Relaxed structures from a DFT study of these cases:
- the reaction O-H* + Ru(PhEt)(Et-chd) → O-Ru(Et-chd)(PhEt·H)* (Ru(PhEt)(Et-chd) = (1-ethyl-1,4-cyclohexadiene)(ethylbenzene)ruthenium) on methylated amorphous SiO2 (a model of SiOCH), with 2.8 Si-CH3 and 1.4 OH per nm²
- the reaction Ru(PhEt)(Et-chd) → Ru(PhEt)* + Et-chd (Ru(PhEt)(Et-chd) = (1-ethyl-1,4-cyclohexadiene)(ethylbenzene)ruthenium) on methylated amorphous SiO2 (a model of SiOCH), with 2.8 Si-CH3 and 1.4 OH per nm²
- the reaction O-H* + Ru(PhEt)(Et-chd) → O-Ru(PhEt)(Et-chd·H)* (Ru(PhEt)(Et-chd) = (1-ethyl-1,4-cyclohexadiene)(ethylbenzene)ruthenium) on methylated amorphous SiO2 (a model of SiOCH), with 2.8 Si-CH3 and 1.4 OH per nm²
- (1-ethyl-1,4-cyclohexadiene)(ethylbenzene)ruthenium adsorbed on methylated amorphous SiO2 (a model of SiOCH), with 2.8 Si-CH3 and 1.4 OH per nm²

They can include metastable forms and reference structures, such as a clean host or a free molecule. Learned potentials proposed many of the starting structures, and made any amorphous part.

A slab (C4H20O56Si29), relaxed in r2SCAN+rVV10 with the first 34 atoms held:
109
Lattice="12.0481 0 0 -0.1842 12.0409 0 0 0 35" pbc="T T F"
H 6.495 8.504 6
H 1.397 2.37 6.221
H 5.891 4.253 6.189
H 11.44 11.547 6.236
O 0.269 11.59 6.618
O 0.771 2.226 6.933
O 8.161 3.645 7.092
H 10.634 4.226 7.212
Si 6.606 3.958 7.436
Si 6.571 8.685 7.449
Si 0.771 0.764 7.654
O 7.192 10.182 7.744
H 2.94 4.14 7.884
Si 9.444 3.98 8.027
O 5.941 2.668 8.148
O 7.549 7.546 8.092
O 5.076 8.57 8.086
O 2.237 0.405 8.21
O 6.488 5.182 8.481
O 9.145 0.083 8.704
O 11.695 0.874 8.784
O 9.067 5.368 8.81
O 3.884 10.753 8.875
O 9.703 2.679 8.951
Si 7.654 6.183 8.968
Si 7.948 10.878 9
Si 3.326 0.06 9.346
Si 10.2 1.178 9.301
Si 4.285 9.267 9.312
O 8.806 9.659 9.647
O 2.968 8.441 9.835
O 6.863 11.426 10.101
O 5.329 9.28 10.562
O 2.308 11.819 10.685
Si 3.013 4.297 9.331
O 3.008 5.892 9.469
O 4.473 1.164 9.663
Si 5.366 2.515 9.67
O 4.382 3.745 9.99
O 1.8 3.596 10.151
O 7.307 6.466 10.516
Si 2.849 7.024 10.581
O 6.538 2.631 10.806
O 10.324 1.085 10.904
Si 9.202 9.483 11.212
O 1.408 6.794 11.292
O 10.681 10.033 11.478
O 11.729 3.253 11.551
O 4.137 7.031 11.581
Si 1.3 3.314 11.668
O 9.02 7.971 11.72
Si 7.091 11.467 11.715
Si 10.468 2.326 11.934
O 9.043 3.151 11.878
Si 4.969 8.401 11.918
Si 7.576 2.414 12.037
Si 7.675 7.093 11.952
Si 2.01 0.294 12.132
O 7.929 0.849 12.062
O 8.18 10.357 12.097
O 1.972 1.928 12.215
O 0.319 11.833 12.339
O 6.41 7.967 12.517
O 1.689 4.574 12.643
O 5.863 11.263 12.743
Si 1.159 6.12 12.755
Si 11.438 10.602 12.783
O 3.973 9.246 12.866
O 8.004 5.964 13.033
O 0.278 9.351 13.282
O 2.739 11.617 13.263
O 10.763 1.801 13.42
O 11.699 6.125 13.358
O 7.062 2.764 13.535
H 9.211 3.89 13.737
O 1.934 7.169 13.744
O 10.421 11.234 13.897
Si 3.355 10.277 13.957
Si 1.135 8.475 14.346
Si 5.962 11.249 14.41
Si 10.302 0.691 14.506
O 9.166 4.276 14.622
Si 8.5 5.77 14.575
H 7.059 9.121 14.717
H 8.276 10.388 14.722
O 8.759 1.014 14.822
O 6.211 0.733 14.923
Si 7.364 1.871 14.906
Si 11.301 6.477 14.939
O 2.259 9.502 14.88
O 4.531 10.708 14.949
O 9.71 6.804 14.958
C 7.273 10.136 15.053
H 6.23 5.456 15.43
O 0.058 7.854 15.381
C 7.095 6.051 15.723
H 6.807 7.104 15.684
H 11.435 4.162 15.764
O 11.103 0.878 15.899
H 11.957 0.457 16.005
H 0.883 5.067 16.067
C 11.84 5.127 16.064
H 7.246 10.149 16.145
C 7.23 2.772 16.495
H 6.312 3.357 16.549
H 8.081 3.417 16.691
H 7.35 5.817 16.757
H 11.522 5.331 17.089
H 7.182 2.012 17.279

A slab (C4H20O56Si29), relaxed in r2SCAN+rVV10 with the first 34 atoms held:
109
Lattice="12.0481 0 0 -0.1842 12.0409 0 0 0 35" pbc="T T F"
H 6.495 8.504 6
H 1.397 2.37 6.221
H 5.891 4.253 6.189
H 11.44 11.547 6.236
O 0.269 11.59 6.618
O 0.771 2.226 6.933
O 8.161 3.645 7.092
H 10.634 4.226 7.212
Si 6.606 3.958 7.436
Si 6.571 8.685 7.449
Si 0.771 0.764 7.654
O 7.192 10.182 7.744
H 2.94 4.14 7.884
Si 9.444 3.98 8.027
O 5.941 2.668 8.148
O 7.549 7.546 8.092
O 5.076 8.57 8.086
O 2.237 0.405 8.21
O 6.488 5.182 8.481
O 9.145 0.083 8.704
O 11.695 0.874 8.784
O 9.067 5.368 8.81
O 3.884 10.753 8.875
O 9.703 2.679 8.951
Si 7.654 6.183 8.968
Si 7.948 10.878 9
Si 3.326 0.06 9.346
Si 10.2 1.178 9.301
Si 4.285 9.267 9.312
O 8.806 9.659 9.647
O 2.968 8.441 9.835
O 6.863 11.426 10.101
O 5.329 9.28 10.562
O 2.308 11.819 10.685
Si 3.015 4.297 9.332
O 3.009 5.892 9.471
O 4.473 1.164 9.663
Si 5.368 2.515 9.671
O 4.384 3.745 9.99
O 1.802 3.596 10.152
O 7.305 6.466 10.515
Si 2.849 7.024 10.582
O 6.537 2.627 10.811
O 10.325 1.085 10.903
Si 9.202 9.48 11.211
O 1.408 6.794 11.294
O 11.727 3.257 11.546
O 10.682 10.026 11.47
O 4.136 7.033 11.583
Si 1.298 3.316 11.668
O 9.018 7.968 11.72
Si 7.093 11.466 11.715
Si 10.469 2.326 11.932
O 9.043 3.151 11.876
Si 4.967 8.403 11.919
Si 7.578 2.411 12.04
Si 7.672 7.092 11.952
Si 2.007 0.296 12.131
O 7.932 0.845 12.065
O 8.181 10.354 12.096
O 1.966 1.929 12.218
O 0.318 11.83 12.332
O 6.408 7.968 12.517
O 1.688 4.575 12.644
O 5.864 11.262 12.744
Si 1.16 6.122 12.757
Si 11.439 10.597 12.774
O 3.971 9.25 12.866
O 7.997 5.962 13.034
O 0.282 9.348 13.272
O 2.736 11.623 13.265
O 10.768 1.8 13.416
O 11.7 6.128 13.361
O 7.073 2.758 13.542
H 9.215 3.893 13.734
O 1.935 7.171 13.746
O 10.419 11.228 13.885
Si 3.353 10.283 13.957
Si 1.135 8.478 14.344
Si 5.966 11.244 14.411
Si 10.318 0.685 14.501
O 9.175 4.281 14.618
Si 8.501 5.771 14.574
H 7.053 9.107 14.71
H 8.274 10.371 14.722
O 8.78 1.013 14.837
O 6.23 0.724 14.929
Si 7.381 1.864 14.913
Si 11.298 6.484 14.939
O 2.254 9.511 14.88
O 4.529 10.714 14.949
O 9.707 6.812 14.951
C 7.269 10.121 15.05
H 6.243 5.428 15.446
O 0.055 7.862 15.378
C 7.1 6.041 15.728
H 6.792 7.088 15.68
H 11.426 4.174 15.778
O 11.148 0.857 15.88
H 11.992 0.413 15.969
H 0.875 5.078 16.081
C 11.832 5.14 16.074
H 7.241 10.131 16.143
C 7.241 2.765 16.501
H 6.307 3.324 16.565
H 8.075 3.434 16.688
H 7.364 5.821 16.762
H 11.511 5.352 17.096
H 7.221 2.005 17.286

A slab (C20H42O56RuSi29), relaxed in r2SCAN+rVV10 with the first 34 atoms held:
148
Lattice="12.0481 0 0 -0.1842 12.0409 0 0 0 35" pbc="T T F"
H 6.495 8.504 6
H 1.397 2.37 6.221
H 5.891 4.253 6.189
H 11.44 11.547 6.236
O 0.269 11.59 6.618
O 0.771 2.226 6.933
O 8.161 3.645 7.092
H 10.634 4.226 7.212
Si 6.606 3.958 7.436
Si 6.571 8.685 7.449
Si 0.771 0.764 7.654
O 7.192 10.182 7.744
H 2.94 4.14 7.884
Si 9.444 3.98 8.027
O 5.941 2.668 8.148
O 7.549 7.546 8.092
O 5.076 8.57 8.086
O 2.237 0.405 8.21
O 6.488 5.182 8.481
O 9.145 0.083 8.704
O 11.695 0.874 8.784
O 9.067 5.368 8.81
O 3.884 10.753 8.875
O 9.703 2.679 8.951
Si 7.654 6.183 8.968
Si 7.948 10.878 9
Si 3.326 0.06 9.346
Si 10.2 1.178 9.301
Si 4.285 9.267 9.312
O 8.806 9.659 9.647
O 2.968 8.441 9.835
O 6.863 11.426 10.101
O 5.329 9.28 10.562
O 2.308 11.819 10.685
Si 3.018 4.292 9.331
O 3.028 5.889 9.448
O 4.476 1.16 9.663
Si 5.373 2.511 9.671
O 4.383 3.737 9.995
O 1.8 3.609 10.16
O 7.301 6.468 10.51
Si 2.853 7.014 10.56
O 6.554 2.624 10.797
O 10.321 1.083 10.91
O 1.402 6.777 11.249
Si 9.186 9.492 11.222
O 10.641 10.079 11.517
O 11.73 3.221 11.562
O 4.134 7.018 11.57
Si 1.295 3.307 11.673
O 9.021 7.97 11.72
Si 7.074 11.468 11.714
O 9.052 3.133 11.916
Si 7.677 7.09 11.942
Si 4.971 8.384 11.904
Si 10.475 2.292 11.985
Si 7.581 2.403 12.039
Si 2.001 0.299 12.126
O 7.93 0.837 12.064
O 8.128 10.327 12.102
O 1.996 1.933 12.22
O 0.305 11.868 12.339
O 6.406 7.95 12.513
O 1.66 4.577 12.649
Si 1.129 6.122 12.711
O 5.829 11.291 12.731
Si 11.399 10.666 12.819
O 3.981 9.229 12.855
O 7.991 5.947 13.014
O 2.731 11.596 13.244
O 11.656 6.165 13.285
O 0.259 9.402 13.28
O 10.783 1.818 13.485
O 7.024 2.75 13.52
O 1.897 7.173 13.701
H 9.198 3.877 13.806
Si 3.358 10.261 13.931
O 10.409 11.288 13.947
Si 1.111 8.485 14.3
Si 5.947 11.247 14.394
H 7.08 9.125 14.49
Si 8.46 5.792 14.564
Si 10.356 0.749 14.661
O 9.103 4.294 14.674
O 8.752 1.058 14.83
O 2.27 9.465 14.85
H 8.257 10.404 14.752
O 6.211 0.713 14.949
Si 7.349 1.874 14.898
Si 11.259 6.508 14.863
O 9.673 6.84 14.912
O 4.516 10.702 14.942
C 7.242 10.086 14.978
O 0.035 7.865 15.341
H 1.624 11.917 15.331
H 6.169 5.585 15.399
H 11.359 4.189 15.678
C 7.06 6.136 15.701
H 6.826 7.202 15.663
O 11.118 0.911 16.023
H 1.27 2.159 15.996
H 0.831 5.068 15.959
C 11.789 5.146 15.968
H 10.433 10.006 16.03
H 7.137 9.947 16.056
H 6.201 3.467 16.343
C 1.836 0.149 16.376
C 7.088 2.84 16.439
C 1.882 1.609 16.716
H 2.905 2.015 16.652
H 7.935 3.464 16.709
H 7.295 5.882 16.736
H 8.675 11.608 16.832
H 11.486 5.368 16.994
H 2.071 10.182 16.998
C 10.378 10.294 17.072
H 6.898 2.129 17.243
C 1.879 11.198 17.312
H 2.335 4.263 17.572
C 9.18 11.044 17.614
H -0.048 9.025 17.695
Ru 11.817 11.843 17.684
H 9.355 1.812 17.828
H -0.038 3.385 17.787
C 11.251 9.743 18.01
C 1.279 1.762 18.09
H 8.435 10.38 18.083
C 0.741 3.096 18.495
C 1.835 4.167 18.537
C 9.837 11.993 18.597
C 1.649 11.486 18.691
C 9.454 1.322 18.801
H 1.417 5.142 18.792
H 7.391 0.643 18.957
C 1.47 0.78 19.044
H 2.594 3.914 19.281
H 10.153 1.924 19.392
C 8.101 1.26 19.514
H 0.268 3.017 19.479
C 10.895 9.9 19.471
H 1.804 10.734 19.453
C 10.711 11.399 19.517
H 7.664 2.254 19.623
H 10 9.331 19.77
H 1.193 0.986 20.073
H 11.717 9.585 20.115
H 11.03 11.958 20.392
H 8.208 0.822 20.509

A slab (C20H42O56RuSi29), relaxed in r2SCAN+rVV10 with the first 34 atoms held:
148
Lattice="12.0481 0 0 -0.1842 12.0409 0 0 0 35" pbc="T T F"
H 6.495 8.504 6
H 1.397 2.37 6.221
H 5.891 4.253 6.189
H 11.44 11.547 6.236
O 0.269 11.59 6.618
O 0.771 2.226 6.933
O 8.161 3.645 7.092
H 10.634 4.226 7.212
Si 6.606 3.958 7.436
Si 6.571 8.685 7.449
Si 0.771 0.764 7.654
O 7.192 10.182 7.744
H 2.94 4.14 7.884
Si 9.444 3.98 8.027
O 5.941 2.668 8.148
O 7.549 7.546 8.092
O 5.076 8.57 8.086
O 2.237 0.405 8.21
O 6.488 5.182 8.481
O 9.145 0.083 8.704
O 11.695 0.874 8.784
O 9.067 5.368 8.81
O 3.884 10.753 8.875
O 9.703 2.679 8.951
Si 7.654 6.183 8.968
Si 7.948 10.878 9
Si 3.326 0.06 9.346
Si 10.2 1.178 9.301
Si 4.285 9.267 9.312
O 8.806 9.659 9.647
O 2.968 8.441 9.835
O 6.863 11.426 10.101
O 5.329 9.28 10.562
O 2.308 11.819 10.685
Si 3.017 4.294 9.328
O 3.019 5.891 9.445
O 4.471 1.164 9.663
Si 5.367 2.514 9.666
O 4.383 3.744 9.991
O 1.805 3.599 10.156
O 7.317 6.464 10.517
Si 2.854 7.015 10.562
O 6.547 2.63 10.785
O 10.323 1.089 10.908
Si 9.193 9.502 11.224
O 1.405 6.77 11.257
O 11.73 3.243 11.543
O 10.644 10.095 11.544
O 4.143 7.014 11.563
Si 1.297 3.307 11.668
O 9.032 7.979 11.718
Si 7.075 11.473 11.715
O 9.037 3.155 11.875
Si 7.695 7.091 11.949
Si 4.981 8.378 11.905
Si 10.462 2.325 11.951
Si 7.572 2.419 12.026
Si 2.011 0.289 12.131
O 7.916 0.851 12.063
O 8.137 10.34 12.103
O 1.982 1.927 12.226
O 0.325 11.846 12.388
O 6.417 7.948 12.514
O 1.681 4.57 12.649
Si 1.148 6.119 12.724
O 5.836 11.273 12.735
O 3.988 9.209 12.867
Si 11.383 10.671 12.866
O 8.029 5.964 13.031
O 2.77 11.588 13.225
O 11.687 6.123 13.329
O 0.197 9.39 13.366
O 10.751 1.859 13.451
O 7.01 2.787 13.499
O 1.912 7.193 13.693
H 9.213 3.858 13.834
Si 3.371 10.252 13.936
O 10.399 11.335 13.977
Si 1.11 8.477 14.339
Si 5.95 11.266 14.399
Si 10.312 0.812 14.636
Si 8.486 5.786 14.584
H 7.117 9.167 14.649
O 9.095 4.274 14.698
O 8.709 1.096 14.815
H 8.283 10.481 14.753
O 6.163 0.749 14.907
Si 7.303 1.909 14.882
Si 11.303 6.448 14.916
O 2.263 9.486 14.861
O 4.531 10.687 14.949
O 9.721 6.796 14.962
C 7.28 10.173 15.038
H 1.42 12.019 15.069
H 1.466 2.451 15.195
H 6.187 5.61 15.414
O 0.091 7.792 15.395
H 11.415 4.105 15.725
C 7.083 6.154 15.712
H 6.861 7.222 15.663
H 0.893 4.996 15.922
C 1.85 0.467 15.996
O 11.065 1.071 15.973
C 11.852 5.065 15.999
C 1.763 1.893 16.075
H 7.215 10.138 16.129
H 6.074 3.448 16.304
C 6.989 2.865 16.422
H 11.204 10.018 16.508
H 7.799 3.527 16.709
H 7.313 5.91 16.75
H 9.173 11.572 16.901
H 11.609 5.27 17.044
H 2.149 10.67 17.005
C 2.023 11.74 17.107
H 6.816 2.146 17.226
C 1.972 2.543 17.283
H 9.173 1.755 17.437
H 1.906 3.618 17.365
Ru 0.319 0.889 17.571
C 11.238 9.95 17.6
H 10.67 7.861 17.703
H 9.295 8.958 17.662
H 0.217 9.684 17.87
C 9.46 11.74 17.938
C 10.304 8.825 18.058
C 10.893 11.297 18.191
C 9.486 1.188 18.309
C 2.313 0.317 18.374
C 2.122 1.737 18.441
H 8.796 11.12 18.556
C 10.795 1.739 18.806
H 4.562 11.182 18.79
H 10.873 2.819 18.899
H 8.718 1.328 19.081
H 10.238 8.783 19.149
H 2.178 2.216 19.413
H 2.232 10.552 19.498
C 11.636 0.941 19.608
C 2.579 11.585 19.576
C 11.162 11.506 19.678
C 4.107 11.611 19.684
H 4.656 0.594 19.783
H -0.006 10.953 20.013
H 0.268 1.409 20.313
H 10.324 11.235 20.343
H 2.134 12.009 20.481
H 4.447 11.042 20.55

A slab (C4H20O56Si29), relaxed in r2SCAN+rVV10 with the first 34 atoms held:
109
Lattice="12.0481 0 0 -0.1842 12.0409 0 0 0 35" pbc="T T F"
H 6.495 8.504 6
H 1.397 2.37 6.221
H 5.891 4.253 6.189
H 11.44 11.547 6.236
O 0.269 11.59 6.618
O 0.771 2.226 6.933
O 8.161 3.645 7.092
H 10.634 4.226 7.212
Si 6.606 3.958 7.436
Si 6.571 8.685 7.449
Si 0.771 0.764 7.654
O 7.192 10.182 7.744
H 2.94 4.14 7.884
Si 9.444 3.98 8.027
O 5.941 2.668 8.148
O 7.549 7.546 8.092
O 5.076 8.57 8.086
O 2.237 0.405 8.21
O 6.488 5.182 8.481
O 9.145 0.083 8.704
O 11.695 0.874 8.784
O 9.067 5.368 8.81
O 3.884 10.753 8.875
O 9.703 2.679 8.951
Si 7.654 6.183 8.968
Si 7.948 10.878 9
Si 3.326 0.06 9.346
Si 10.2 1.178 9.301
Si 4.285 9.267 9.312
O 8.806 9.659 9.647
O 2.968 8.441 9.835
O 6.863 11.426 10.101
O 5.329 9.28 10.562
O 2.308 11.819 10.685
Si 3.014 4.297 9.332
O 3.009 5.892 9.47
O 4.473 1.164 9.663
Si 5.367 2.515 9.67
O 4.383 3.745 9.99
O 1.801 3.597 10.152
O 7.307 6.465 10.516
Si 2.849 7.024 10.582
O 6.538 2.629 10.809
O 10.325 1.085 10.903
Si 9.202 9.481 11.211
O 1.409 6.794 11.294
O 10.682 10.028 11.472
O 11.728 3.255 11.55
O 4.136 7.032 11.583
Si 1.3 3.315 11.669
O 9.019 7.969 11.72
Si 7.092 11.467 11.715
Si 10.469 2.325 11.934
O 9.044 3.151 11.877
Si 4.968 8.402 11.919
Si 7.578 2.413 12.039
Si 7.674 7.092 11.953
Si 2.008 0.295 12.132
O 7.931 0.847 12.062
O 8.181 10.356 12.097
O 1.97 1.929 12.216
O 0.318 11.832 12.333
O 6.409 7.968 12.517
O 1.689 4.574 12.645
O 5.863 11.262 12.743
Si 1.161 6.121 12.757
Si 11.441 10.598 12.775
O 3.972 9.249 12.866
O 8 5.964 13.035
O 0.285 9.348 13.271
O 2.736 11.62 13.264
O 10.765 1.798 13.419
O 11.701 6.128 13.36
O 7.069 2.76 13.539
H 9.215 3.892 13.739
O 1.937 7.169 13.746
O 10.421 11.226 13.89
Si 3.354 10.281 13.957
Si 1.137 8.477 14.344
Si 5.964 11.247 14.41
Si 10.312 0.683 14.503
O 9.17 4.279 14.623
Si 8.501 5.772 14.576
H 7.051 9.113 14.716
H 8.274 10.375 14.712
O 8.771 1.012 14.828
O 6.221 0.729 14.926
Si 7.375 1.866 14.909
Si 11.301 6.484 14.94
O 2.257 9.508 14.881
O 4.53 10.712 14.949
O 9.71 6.81 14.953
C 7.272 10.128 15.049
H 6.231 5.465 15.435
O 0.057 7.863 15.378
C 7.102 6.05 15.731
H 6.822 7.105 15.707
H 11.429 4.175 15.784
O 11.136 0.857 15.884
H 11.932 0.339 16.012
H 0.882 5.074 16.071
C 11.84 5.141 16.073
H 7.252 10.144 16.142
C 7.239 2.768 16.497
H 6.325 3.361 16.545
H 8.094 3.408 16.695
H 7.359 5.8 16.76
H 11.53 5.359 17.097
H 7.18 2.01 17.281

A slab (C12H30O56RuSi29), relaxed in r2SCAN+rVV10 with the first 34 atoms held:
128
Lattice="12.0481 0 0 -0.1842 12.0409 0 0 0 35" pbc="T T F"
H 6.495 8.504 6
H 1.397 2.37 6.221
H 5.891 4.253 6.189
H 11.44 11.547 6.236
O 0.269 11.591 6.618
O 0.771 2.226 6.933
O 8.161 3.645 7.092
H 10.633 4.226 7.212
Si 6.606 3.958 7.436
Si 6.571 8.685 7.449
Si 0.771 0.764 7.654
O 7.192 10.182 7.743
H 2.94 4.14 7.884
Si 9.444 3.98 8.027
O 5.941 2.668 8.147
O 7.549 7.546 8.092
O 5.076 8.57 8.086
O 2.237 0.405 8.21
O 6.488 5.182 8.481
O 9.145 0.083 8.704
O 11.695 0.874 8.784
O 9.067 5.368 8.81
O 3.884 10.753 8.875
O 9.703 2.679 8.951
Si 7.654 6.183 8.968
Si 7.948 10.878 9.001
Si 3.326 0.06 9.346
Si 10.2 1.178 9.301
Si 4.285 9.267 9.312
O 8.806 9.659 9.647
O 2.968 8.441 9.835
O 6.863 11.426 10.101
O 5.329 9.28 10.562
O 2.308 11.819 10.685
Si 3.011 4.291 9.329
O 2.983 5.884 9.491
O 4.471 1.166 9.662
Si 5.366 2.516 9.671
O 4.385 3.75 9.989
O 1.802 3.552 10.12
O 7.309 6.457 10.518
Si 2.826 7.029 10.589
O 6.526 2.622 10.821
O 10.336 1.096 10.899
Si 9.198 9.484 11.216
O 1.377 6.816 11.295
O 11.736 3.284 11.537
O 10.67 10.041 11.496
Si 1.308 3.316 11.648
O 4.115 7.039 11.593
O 9.02 7.968 11.715
Si 7.095 11.476 11.715
O 9.037 3.176 11.828
Si 10.466 2.359 11.902
Si 4.971 8.398 11.917
Si 7.59 2.417 12.033
Si 7.683 7.083 11.954
Si 2.002 0.295 12.132
O 7.952 0.851 12.057
O 8.161 10.344 12.098
O 1.97 1.93 12.215
O 0.316 11.831 12.349
O 6.406 7.946 12.516
O 1.758 4.592 12.573
O 5.864 11.296 12.748
Si 1.173 6.114 12.757
Si 11.42 10.614 12.807
O 4.003 9.259 12.881
O 8.025 5.962 13.039
O 0.248 9.357 13.315
O 2.744 11.629 13.26
O 10.727 1.842 13.387
O 11.753 6.047 13.434
O 7.109 2.756 13.546
O 1.957 7.196 13.71
H 9.294 3.885 13.751
O 10.388 11.258 13.897
Si 3.363 10.292 13.957
H 3.411 3.167 14.228
Si 1.141 8.481 14.344
Si 5.969 11.264 14.413
Si 10.354 0.732 14.499
O 9.217 4.276 14.63
Si 8.564 5.776 14.57
H 7.049 9.118 14.675
H 8.27 10.383 14.739
O 6.25 0.741 14.945
O 8.81 1.015 14.888
Si 7.413 1.872 14.925
H 0.52 3.292 14.927
H 3.224 5.567 14.855
O 9.771 6.812 14.934
O 2.272 9.507 14.874
Si 11.357 6.424 15.017
C 7.26 10.123 15.044
O 4.526 10.751 14.957
C 3.273 3.433 15.267
O 0.124 7.819 15.407
H 6.298 5.481 15.473
C 3.149 4.812 15.627
H 11.936 1.704 15.66
C 7.181 6.062 15.744
H 6.911 7.119 15.715
O 11.351 0.93 15.757
H 4.341 7.411 15.888
H 3.104 1.389 15.972
H 7.214 10.107 16.136
C 3.094 2.436 16.241
Ru 1.36 3.875 16.193
C 11.799 5.198 16.298
H 10.961 4.49 16.39
C 7.236 2.796 16.5
H 6.308 3.37 16.522
H 8.074 3.455 16.705
H 7.457 5.821 16.772
H 2.028 7.108 16.816
C 2.982 5.227 16.996
C 4.144 7.476 16.96
H 11.901 5.784 17.222
H 4.014 8.532 17.2
H 7.177 2.047 17.293
C 2.893 6.686 17.336
C 2.722 2.852 17.542
H 5.023 7.103 17.487
C 2.778 4.224 17.946
H 2.432 2.102 18.269
H 2.687 6.789 18.405
H 2.537 4.491 18.967

A slab (C12H30O56RuSi29), relaxed in r2SCAN+rVV10 with the first 34 atoms held:
128
Lattice="12.0481 0 0 -0.1842 12.0409 0 0 0 35" pbc="T T F"
H 6.495 8.504 6
H 1.397 2.37 6.221
H 5.891 4.253 6.189
H 11.44 11.547 6.236
O 0.269 11.591 6.618
O 0.771 2.226 6.933
O 8.161 3.645 7.092
H 10.633 4.226 7.212
Si 6.606 3.958 7.436
Si 6.571 8.685 7.449
Si 0.771 0.764 7.654
O 7.192 10.182 7.743
H 2.94 4.14 7.884
Si 9.444 3.98 8.027
O 5.941 2.668 8.147
O 7.549 7.546 8.092
O 5.076 8.57 8.086
O 2.237 0.405 8.21
O 6.488 5.182 8.481
O 9.145 0.083 8.704
O 11.695 0.874 8.784
O 9.067 5.368 8.81
O 3.884 10.753 8.875
O 9.703 2.679 8.951
Si 7.654 6.183 8.968
Si 7.948 10.878 9.001
Si 3.326 0.06 9.346
Si 10.2 1.178 9.301
Si 4.285 9.267 9.312
O 8.806 9.659 9.647
O 2.968 8.441 9.835
O 6.863 11.426 10.101
O 5.329 9.28 10.562
O 2.308 11.819 10.685
Si 3.043 4.324 9.325
O 3.159 5.92 9.399
O 4.478 1.153 9.656
Si 5.368 2.501 9.666
O 4.377 3.72 10.003
O 1.803 3.741 10.193
O 7.324 6.451 10.527
Si 2.895 7.005 10.536
O 6.523 2.605 10.812
O 10.325 1.099 10.901
O 1.432 6.679 11.155
Si 9.194 9.492 11.22
O 11.709 3.285 11.499
O 10.652 10.079 11.513
O 4.137 7.036 11.593
Si 1.27 3.339 11.668
O 9.029 7.974 11.715
Si 7.089 11.479 11.716
O 9.011 3.186 11.815
Si 10.438 2.372 11.893
Si 4.979 8.406 11.922
Si 7.576 2.41 12.031
Si 7.695 7.087 11.964
Si 1.99 0.308 12.122
O 7.957 0.849 12.062
O 1.971 1.947 12.138
O 8.14 10.336 12.1
O 0.297 11.872 12.35
O 6.414 7.953 12.516
O 1.61 4.589 12.719
Si 1.119 6.182 12.665
O 5.851 11.315 12.742
Si 11.385 10.672 12.828
O 4.005 9.271 12.872
O 8.032 5.989 13.074
O 11.654 6.238 13.208
O 2.728 11.638 13.254
O 10.698 1.896 13.39
O 0.195 9.424 13.374
O 7.062 2.757 13.526
O 1.92 7.278 13.565
H 4.256 2.593 13.744
H 9.205 3.871 13.755
H 4.353 5.086 13.775
Si 3.354 10.298 13.949
O 10.355 11.331 13.905
Si 1.119 8.498 14.327
Si 5.958 11.282 14.409
Si 10.325 0.8 14.519
H 0.835 2.84 14.614
C 3.911 3.139 14.61
O 9.092 4.222 14.647
C 3.978 4.556 14.647
Si 8.549 5.766 14.613
H 7.069 9.148 14.656
H 8.267 10.435 14.74
O 6.231 0.756 14.941
O 8.782 1.076 14.907
Si 7.372 1.911 14.932
Si 11.411 6.363 14.871
O 2.271 9.499 14.862
O 4.515 10.761 14.947
Ru 1.884 4.006 14.993
O 9.82 6.71 14.991
C 7.26 10.153 15.036
O 0.15 7.745 15.371
H 3.1 1.404 15.612
H 6.296 5.565 15.575
H 11.947 1.739 15.667
C 3.252 2.475 15.662
H 11.284 4.137 15.715
C 0.024 4.891 15.719
O 11.313 1.01 15.778
C 3.583 5.302 15.786
C 7.199 6.13 15.802
H 3.684 6.378 15.786
H 6.957 7.194 15.754
H 7.208 10.126 16.127
C 7.145 2.834 16.501
H 6.24 3.442 16.476
C 2.745 3.221 16.772
H 7.996 3.458 16.758
H 0.181 5.165 16.768
H 7.498 5.907 16.827
C 2.941 4.635 16.853
H 1.659 7.146 17.193
H 7.012 2.082 17.284
H 2.219 2.713 17.571
H 3.313 7.337 17.786
C 2.351 6.862 17.986
C 2.481 5.351 18.093
H 1.532 4.909 18.412
H 3.199 5.095 18.882
H 1.974 7.273 18.923
